Relaxed crystal structures

Pd4ZnAs (Pnma), relaxed in r2SCAN:
{"group": "Pnma", "cell": {"a": 6.661, "b": 3.61, "c": 15.115}, "sites": [["Pd", "4c", 0.0106, 0.25, 0.0697], ["Pd", "4c", 0.0467, 0.25, 0.7837], ["Pd", "4c", 0.1207, 0.25, 0.3464], ["Pd", "4c", 0.1404, 0.25, 0.5605], ["Zn", "4c", 0.2553, 0.25, 0.1925], ["As", "4c", 0.251, 0.25, 0.9401]]}

Pd3Zn (Pm-3m), relaxed in r2SCAN:
{"group": "Pm-3m", "cell": {"a": 3.872}, "sites": [["Zn", "1a", 0, 0, 0], ["Pd", "3c", 0, 0.5, 0.5]]}

Pd8As (Cmmm), relaxed in r2SCAN:
{"group": "Cmmm", "cell": {"a": 3.933, "b": 17.919, "c": 3.948}, "sites": [["As", "2a", 0, 0, 0], ["Pd", "4i", 0, 0.4169, 0], ["Pd", "4j", 0, 0.0832, 0.5], ["Pd", "4i", 0, 0.1946, 0], ["Pd", "4j", 0, 0.3037, 0.5]]}

Pd32C (Pm-3m), no spin, relaxed in r2SCAN:
{"group": "Pm-3m", "cell": {"a": 7.861}, "sites": [["C", "1a", 0, 0, 0], ["Pd", "6e", 0.2562, 0, 0], ["Pd", "8g", 0.2531, 0.2531, 0.2531], ["Pd", "12h", 0.2514, 0.5, 0], ["Pd", "6f", 0.2499, 0.5, 0.5]]}

Pd15As2 (R-3), relaxed in r2SCAN:
{"group": "R-3", "cell": {"a": 7.318, "c": 16.858}, "sites": [["Pd", "3a", 0, 0, 0], ["Pd", "18f", 0.2305, 0.2761, 0.1287], ["Pd", "18f", 0.3916, 0.0758, 0.0365], ["Pd", "6c", 0, 0, 0.4176], ["As", "6c", 0, 0, 0.2168]]}

Pd15As2 (P-1), no spin, relaxed in r2SCAN:
{"group": "P-1", "cell": {"a": 6.961, "b": 6.961, "c": 7.17, "alpha": 60.9, "beta": 64.67, "gamma": 62.89}, "sites": [["Pd", "1a", 0, 0, 0], ["Pd", "2i", 0.357, 0.1905, 0.8468], ["Pd", "2i", 0.8756, 0.3425, 0.1616], ["Pd", "2i", 0.176, 0.8348, 0.3758], ["Pd", "2i", 0.416, 0.7212, 0.9728], ["Pd", "2i", 0.9535, 0.4504, 0.7133], ["Pd", "2i", 0.7271, 0.9486, 0.4203], ["Pd", "2i", 0.4462, 0.4057, 0.4038], ["As", "2i", 0.2415, 0.1972, 0.2137]]}

Pd38Zn6As (Amm2), relaxed in r2SCAN:
{"group": "Amm2", "cell": {"a": 39.73, "b": 3.875, "c": 8.689}, "sites": [["Pd", "2a", 0, 0, 0], ["Pd", "4c", 0.0311, 0, 0.3074], ["Pd", "4c", 0.0461, 0, 0.6112], ["Pd", "4c", 0.0716, 0, 0.918], ["Pd", "4c", 0.0947, 0, 0.2169], ["Pd", "4c", 0.1151, 0, 0.5151], ["Zn", "4c", 0.1367, 0, 0.8132], ["Pd", "4c", 0.1586, 0, 0.1095], ["Pd", "4c", 0.1802, 0, 0.4074], ["Pd", "4c", 0.2023, 0, 0.7122], ["Pd", "4c", 0.2248, 0, 0.0098], ["Zn", "4c", 0.2459, 0, 0.3099], ["Pd", "4c", 0.2673, 0, 0.6096], ["Pd", "4c", 0.2899, 0, 0.9078], ["Pd", "4c", 0.3114, 0, 0.2131], ["Pd", "4c", 0.3337, 0, 0.511], ["Zn", "4c", 0.3554, 0, 0.8087], ["Pd", "4c", 0.3764, 0, 0.1074], ["Pd", "4c", 0.3984, 0, 0.407], ["Pd", "4c", 0.4201, 0, 0.7084], ["Pd", "4c", 0.4438, 0, 0.0119], ["Pd", "4c", 0.4653, 0, 0.3068], ["Pd", "2b", 0.5, 0, 0.6092], ["As", "2b", 0.5, 0, 0.9043]]}

Pd38Zn6As (Amm2), relaxed in LDA:
{"group": "Amm2", "cell": {"a": 39.078, "b": 3.808, "c": 8.53}, "sites": [["Pd", "2a", 0, 0, 0], ["Pd", "4c", 0.031, 0, 0.3074], ["Pd", "4c", 0.046, 0, 0.611], ["Pd", "4c", 0.0713, 0, 0.917], ["Pd", "4c", 0.0944, 0, 0.2154], ["Pd", "4c", 0.1148, 0, 0.5141], ["Zn", "4c", 0.1365, 0, 0.8121], ["Pd", "4c", 0.1584, 0, 0.1086], ["Pd", "4c", 0.18, 0, 0.4069], ["Pd", "4c", 0.2021, 0, 0.7109], ["Pd", "4c", 0.2245, 0, 0.0088], ["Zn", "4c", 0.2457, 0, 0.3091], ["Pd", "4c", 0.2672, 0, 0.6089], ["Pd", "4c", 0.2896, 0, 0.9073], ["Pd", "4c", 0.3112, 0, 0.2118], ["Pd", "4c", 0.3335, 0, 0.51], ["Zn", "4c", 0.3553, 0, 0.8082], ["Pd", "4c", 0.3763, 0, 0.1073], ["Pd", "4c", 0.3983, 0, 0.4069], ["Pd", "4c", 0.4202, 0, 0.7081], ["Pd", "4c", 0.4434, 0, 0.0121], ["Pd", "4c", 0.4651, 0, 0.3066], ["Pd", "2b", 0.5, 0, 0.6089], ["As", "2b", 0.5, 0, 0.906]]}

Pd48Zn6As (Pmm2), relaxed in r2SCAN:
{"group": "Pmm2", "cell": {"a": 34.614, "b": 3.895, "c": 6.107}, "sites": [["Pd", "1a", 0, 0, 0], ["Pd", "1b", 0, 0.5, 0.6754], ["Pd", "2e", 0.0363, 0, 0.4046], ["Pd", "2f", 0.0495, 0.5, 0.0975], ["Pd", "2e", 0.0677, 0, 0.8004], ["Pd", "2f", 0.087, 0.5, 0.5036], ["Pd", "2e", 0.1054, 0, 0.201], ["Pd", "2f", 0.1228, 0.5, 0.9091], ["Pd", "2e", 0.1398, 0, 0.6], ["Zn", "2f", 0.1574, 0.5, 0.3046], ["Pd", "2e", 0.1762, 0, 0.0042], ["Pd", "2f", 0.1938, 0.5, 0.6994], ["Pd", "2e", 0.2105, 0, 0.4062], ["Pd", "2f", 0.2279, 0.5, 0.103], ["Zn", "2e", 0.2464, 0, 0.8035], ["Pd", "2f", 0.2648, 0.5, 0.5048], ["Pd", "2e", 0.282, 0, 0.2019], ["Pd", "2f", 0.2987, 0.5, 0.908], ["Pd", "2e", 0.3167, 0, 0.6026], ["Zn", "2f", 0.3356, 0.5, 0.3022], ["Pd", "2e", 0.3527, 0, 0.0073], ["Pd", "2f", 0.3701, 0.5, 0.7004], ["Pd", "2e", 0.3875, 0, 0.4056], ["Pd", "2f", 0.4059, 0.5, 0.1058], ["Pd", "2e", 0.4258, 0, 0.8075], ["Pd", "2f", 0.4428, 0.5, 0.523], ["Pd", "2e", 0.4594, 0, 0.1969], ["Pd", "1c", 0.5, 0, 0.6065], ["Pd", "1d", 0.5, 0.5, 0.9126], ["As", "1d", 0.5, 0.5, 0.3056]]}

Pd5Zn (Cmcm), relaxed in r2SCAN:
{"group": "Cmcm", "cell": {"a": 3.87, "b": 8.634, "c": 53.232}, "sites": [["Pd", "4c", 0, 0.4807, 0.25], ["Pd", "8f", 0, 0.7858, 0.2268], ["Pd", "8f", 0, 0.0896, 0.2141], ["Pd", "8f", 0, 0.398, 0.1964], ["Pd", "8f", 0, 0.6927, 0.1791], ["Zn", "8f", 0, -0.0051, 0.1642], ["Pd", "8f", 0, 0.2959, 0.1476], ["Pd", "8f", 0, 0.5935, 0.1307], ["Pd", "8f", 0, 0.8987, 0.1147], ["Pd", "8f", 0, 0.1973, 0.0977], ["Zn", "8f", 0, 0.4974, 0.0818], ["Pd", "8f", 0, 0.7975, 0.0659], ["Pd", "8f", 0, 0.0961, 0.0489], ["Pd", "8f", 0, 0.4015, 0.0328], ["Pd", "8f", 0, 0.7003, 0.0159], ["Zn", "4a", 0, 0, 0]]}

Pd30Zn4As (Amm2), relaxed in r2SCAN:
{"group": "Amm2", "cell": {"a": 31.143, "b": 3.857, "c": 8.704}, "sites": [["Pd", "2a", 0, 0, 0], ["Pd", "4c", 0.0397, 0, 0.3075], ["Pd", "4c", 0.059, 0, 0.6116], ["Pd", "4c", 0.0915, 0, 0.9189], ["Pd", "4c", 0.1211, 0, 0.2178], ["Pd", "4c", 0.1473, 0, 0.5157], ["Zn", "4c", 0.1749, 0, 0.814], ["Pd", "4c", 0.2028, 0, 0.111], ["Pd", "4c", 0.2305, 0, 0.4086], ["Pd", "4c", 0.2589, 0, 0.7128], ["Pd", "4c", 0.2873, 0, 0.0096], ["Zn", "4c", 0.3149, 0, 0.309], ["Pd", "4c", 0.3419, 0, 0.6082], ["Pd", "4c", 0.37, 0, 0.9073], ["Pd", "4c", 0.3979, 0, 0.2084], ["Pd", "4c", 0.4281, 0, 0.5119], ["Pd", "4c", 0.4556, 0, 0.8065], ["Pd", "2b", 0.5, 0, 0.1084], ["As", "2b", 0.5, 0, 0.4047]]}

Pd30Zn4As (Pmmm), relaxed in r2SCAN:
{"group": "Pmmm", "cell": {"a": 3.917, "b": 3.893, "c": 34.09}, "sites": [["As", "1a", 0, 0, 0], ["Pd", "2r", 0, 0.5, 0.0443], ["Pd", "2s", 0.5, 0, 0.0442], ["Pd", "2q", 0, 0, 0.1035], ["Pd", "2t", 0.5, 0.5, 0.1045], ["Pd", "2r", 0, 0.5, 0.1622], ["Pd", "2s", 0.5, 0, 0.162], ["Zn", "2q", 0, 0, 0.2171], ["Pd", "2t", 0.5, 0.5, 0.2174], ["Pd", "2r", 0, 0.5, 0.2727], ["Pd", "2s", 0.5, 0, 0.2729], ["Pd", "2q", 0, 0, 0.3312], ["Pd", "2t", 0.5, 0.5, 0.331], ["Zn", "2r", 0, 0.5, 0.3865], ["Pd", "2s", 0.5, 0, 0.3867], ["Pd", "2q", 0, 0, 0.4419], ["Pd", "2t", 0.5, 0.5, 0.442], ["Pd", "1g", 0, 0.5, 0.5], ["Pd", "1d", 0.5, 0, 0.5]]}

Pd30Zn4As (C2/m), relaxed in r2SCAN:
{"group": "C2/m", "cell": {"a": 8.722, "b": 3.952, "c": 30.452, "beta": 99.76}, "sites": [["As", "2a", 0, 0, 0], ["Pd", "4i", 0.2784, 0, 0.0295], ["Pd", "4i", 0.5901, 0, 0.0529], ["Pd", "4i", 0.9148, 0, 0.0844], ["Pd", "4i", 0.2303, 0, 0.1159], ["Pd", "4i", 0.5508, 0, 0.1432], ["Pd", "4i", 0.8667, 0, 0.1716], ["Zn", "4i", 0.1791, 0, 0.1999], ["Pd", "4i", 0.4916, 0, 0.2278], ["Pd", "4i", 0.8068, 0, 0.2561], ["Pd", "4i", 0.1263, 0, 0.2842], ["Pd", "4i", 0.4453, 0, 0.3155], ["Pd", "4i", 0.7651, 0, 0.3437], ["Pd", "4i", 0.0798, 0, 0.3718], ["Zn", "4i", 0.3928, 0, 0.3999], ["Pd", "4i", 0.7058, 0, 0.428], ["Pd", "4i", 0.0206, 0, 0.4561], ["Pd", "4i", 0.3404, 0, 0.4844]]}
